Relaxed surfaces of Cu9Mg8Be4 (P1)

Miller indices refer to the conventional cell with roughly a = 4.9 Å, b = 4.9 Å, c = 14.0 Å, alpha = 93.4°, beta = 83.3°, gamma = 120.0°. A slab's termination, or an adsorbate's site, needn't be the most stable one. Unless it was free, the lattice is the bulk crystal's, which may come from another functional.

A (001) slab (4 Be, 9 Cu and 8 Mg atoms), relaxed in PBEsol with the first 8 atoms held:
21
Lattice="4.9547 0 0 2.4614 4.2982 0 0 0 25.8883" pbc="T T F"
Mg 1.686 0.013 10.814
Be 1.676 2.873 11.317
Mg 4.164 1.439 11.766
Cu 1.689 1.436 13.163
Cu 2.925 3.589 13.168
Cu 5.396 3.587 13.174
Mg 4.18 1.439 14.603
Be 1.691 0.003 15.046
Mg 1.678 2.875 7.05
Mg 4.158 1.441 7.092
Mg 1.688 0.009 7.986
Cu 4.165 0.004 9.442
Cu 2.915 2.162 9.442
Cu 5.4 2.161 9.441
Mg 1.692 2.871 15.528
Cu 0.464 0.719 16.918
Cu 2.931 0.718 16.89
Cu 4.167 2.876 16.915
Mg 1.69 2.871 18.489
Be 1.722 0.016 18.624
Be 4.15 1.428 18.602
